Relaxed structures: monolayer WSSe (Se side down) on Pd(100)

The learned potential PET-MAD placed the sheet on the contact. DFT then relaxed the sheet and the contact's outer planes.

The sheet on a slab of the contact (Pd30S5Se5W5), relaxed in r2SCAN+rVV10:
45
Lattice="0 5.5997 0 -8.0825 -2.7999 0 0 0 27.4943" pbc="T T F"
Pd -5.388 0 7.041
Pd -2.694 0 7.041
Pd 0 0 7.041
Pd -5.388 2.8 7.041
Pd -2.694 2.8 7.041
Pd 0 2.8 7.041
Pd -6.735 -1.4 8.97
Pd -4.041 -1.4 8.97
Pd -6.735 1.4 8.97
Pd -4.041 1.4 8.97
Pd -1.347 1.4 8.97
Pd -1.347 4.2 8.97
Pd -5.388 0 10.908
Pd -2.694 0 10.908
Pd 0 0 10.908
Pd -5.388 2.8 10.908
Pd -2.694 2.8 10.908
Pd 0 2.8 10.908
Pd -6.735 -1.4 12.857
Pd -4.041 -1.4 12.857
Pd -6.735 1.4 12.857
Pd -4.041 1.4 12.857
Pd -1.347 1.4 12.857
Pd -1.347 4.2 12.857
Pd -5.385 -0.007 14.834
Pd -2.689 -0.009 14.841
Pd -5.393 2.793 14.835
Pd -2.696 2.788 14.831
Pd 0 2.788 14.831
Pd -0.003 5.591 14.842
Se -4.658 0.086 17.237
Se -1.419 0.08 17.21
Se -6.261 2.884 17.228
Se -7.887 0.092 17.26
Se -3.029 2.891 17.256
W -7.886 -1.778 18.946
W -6.265 1.031 18.95
W -3.032 1.023 18.947
W -4.654 3.828 18.949
W -1.418 3.835 18.95
S -7.884 0.093 20.473
S -4.65 0.096 20.475
S -1.418 0.099 20.476
S -6.269 2.897 20.476
S -3.034 2.893 20.474

The sheet on a slab of the contact (Pd36S5Se5W5), relaxed in r2SCAN+rVV10:
51
Lattice="0 5.5997 0 -8.0825 -2.7999 0 0 0 29.4579" pbc="T T F"
Pd -6.735 -1.4 7.055
Pd -4.041 -1.4 7.055
Pd -6.735 1.4 7.055
Pd -4.041 1.4 7.055
Pd -1.347 1.4 7.055
Pd -1.347 4.2 7.055
Pd -5.388 0 8.987
Pd -2.694 0 8.987
Pd 0 0 8.987
Pd -5.388 2.8 8.987
Pd -2.694 2.8 8.987
Pd 0 2.8 8.987
Pd -6.735 -1.4 10.921
Pd -4.041 -1.4 10.921
Pd -6.735 1.4 10.921
Pd -4.041 1.4 10.921
Pd -1.347 1.4 10.921
Pd -1.347 4.2 10.921
Pd -5.388 0 12.865
Pd -2.694 0 12.865
Pd 0 0 12.865
Pd -5.388 2.8 12.865
Pd -2.694 2.8 12.865
Pd 0 2.8 12.865
Pd -6.735 -1.4 14.815
Pd -4.041 -1.4 14.815
Pd -6.735 1.4 14.815
Pd -4.041 1.4 14.815
Pd -1.347 1.4 14.815
Pd -1.347 4.2 14.815
Pd -5.386 -0.006 16.794
Pd -2.69 -0.007 16.802
Pd -5.391 2.793 16.794
Pd -2.693 2.788 16.79
Pd 0.001 2.789 16.79
Pd -0.003 5.592 16.803
Se -7.886 0.088 19.212
Se -4.657 0.082 19.189
Se -1.418 0.076 19.161
Se -6.26 2.88 19.18
Se -3.028 2.887 19.208
W -7.885 -1.78 20.898
W -6.264 1.029 20.901
W -3.031 1.021 20.898
W -4.653 3.826 20.901
W -1.417 3.834 20.901
S -7.883 0.091 22.425
S -4.649 0.094 22.427
S -1.417 0.097 22.427
S -6.268 2.895 22.427
S -3.033 2.891 22.425
